Relaxed structures: β-Al0.75Ga1.25O3/β-AlGaO3 on β-Al1.5Ga0.5O3(−201)

Each layer is strained to the substrate's lattice, and an alloy is one ordered cell. In a superlattice, the layers' middles were held while the interfaces relaxed.

A superlattice of the two layers (Al21Ga27O72), relaxed in r2SCAN:
120
Lattice="14.3252 0 0 0 2.942 0 5.8439 0 27.9468" pbc="T T T"
Al 4.881 0 0.021
Al 9.45 0 0.003
Al 2.276 1.471 0.003
Al 12.041 1.471 0.02
O 3.204 0 0.988
O 12.675 0 1.006
O 5.518 1.471 0.995
O 10.381 1.471 0.987
O 8.045 0 1.198
O 0.879 1.471 1.223
Ga 14.303 0 1.836
Ga 7.154 1.471 1.818
Ga 3.33 0 2.846
Ga 10.557 1.471 2.85
O 9.671 0 3.461
O 2.464 1.471 3.491
O 4.991 0 3.603
O 14.468 0 3.7
O 7.368 1.471 3.673
O 12.186 1.471 3.68
Al 8.277 0 4.676
Al 12.804 0 4.673
Al 1.058 1.471 4.695
Ga 5.627 1.471 4.662
O 1.68 0 5.684
O 6.613 0 5.676
O 8.904 1.471 5.654
O 13.729 1.471 5.664
O 11.412 0 5.876
O 4.184 1.471 5.929
Ga 3.291 0 6.537
Ga 10.524 1.471 6.495
Ga 6.695 0 7.531
Ga 13.918 1.471 7.526
O 13.034 0 8.142
O 5.821 1.471 8.166
O 8.356 0 8.283
O 3.499 0 8.39
O 10.731 1.471 8.351
O 15.55 1.471 8.354
Al 11.635 0 9.35
Ga 8.989 1.471 9.342
Al 16.165 0 9.357
Al 4.417 1.471 9.369
O 2.763 1.471 10.339
O 12.262 1.471 10.328
O 5.037 0 10.36
O 9.973 0 10.351
O 14.773 0 10.551
O 7.542 1.471 10.601
Ga 6.65 0 11.207
Ga 13.881 1.471 11.164
Ga 10.061 0 12.205
Ga 2.951 1.471 12.197
O 16.397 0 12.818
O 9.182 1.471 12.834
O 11.726 0 12.947
O 4.582 1.471 13.026
O 14.097 1.471 13.016
O 6.856 0 13.059
Al 5.197 0 14.025
Al 14.994 0 14.017
Al 7.776 1.471 14.037
Ga 12.359 1.471 14.01
O 8.397 0 15.023
O 13.343 0 15.02
O 6.119 1.471 15.009
O 15.617 1.471 15.004
O 3.804 0 15.226
O 10.904 1.471 15.251
Ga 17.236 1.471 15.835
Ga 10.016 0 15.858
Ga 13.464 0 16.877
Ga 6.297 1.471 16.867
O 5.405 0 17.481
O 12.561 1.471 17.475
O 10.226 0 17.707
O 15.1 0 17.684
O 7.937 1.471 17.677
O 17.395 1.471 17.695
Al 3.995 0 18.678
Al 8.566 0 18.67
Al 11.158 1.471 18.678
Al 15.731 1.471 18.666
O 16.657 0 19.647
O 9.494 1.471 19.647
O 11.79 0 19.661
O 4.628 1.471 19.661
O 7.16 0 19.863
O 14.323 1.471 19.863
Ga 13.427 0 20.473
Ga 6.264 1.471 20.473
Ga 16.823 0 21.507
Ga 9.66 1.471 21.507
O 8.764 0 22.117
O 15.927 1.471 22.117
O 13.593 0 22.333
O 18.459 0 22.318
O 6.43 1.471 22.333
O 11.297 1.471 22.318
Al 7.361 0 23.32
Al 11.929 0 23.302
Al 14.522 1.471 23.32
Al 19.091 1.471 23.302
O 5.695 0 24.288
O 15.156 0 24.3
O 7.993 1.471 24.303
O 12.858 1.471 24.288
O 10.522 0 24.504
O 17.687 1.471 24.505
Ga 16.791 0 25.119
Ga 9.63 1.471 25.12
Ga 5.854 0 26.149
Ga 13.024 1.471 26.151
O 12.125 0 26.756
O 19.288 1.471 26.763
O 7.486 0 26.971
O 16.959 0 26.979
O 9.787 1.471 26.982
O 14.662 1.471 26.962
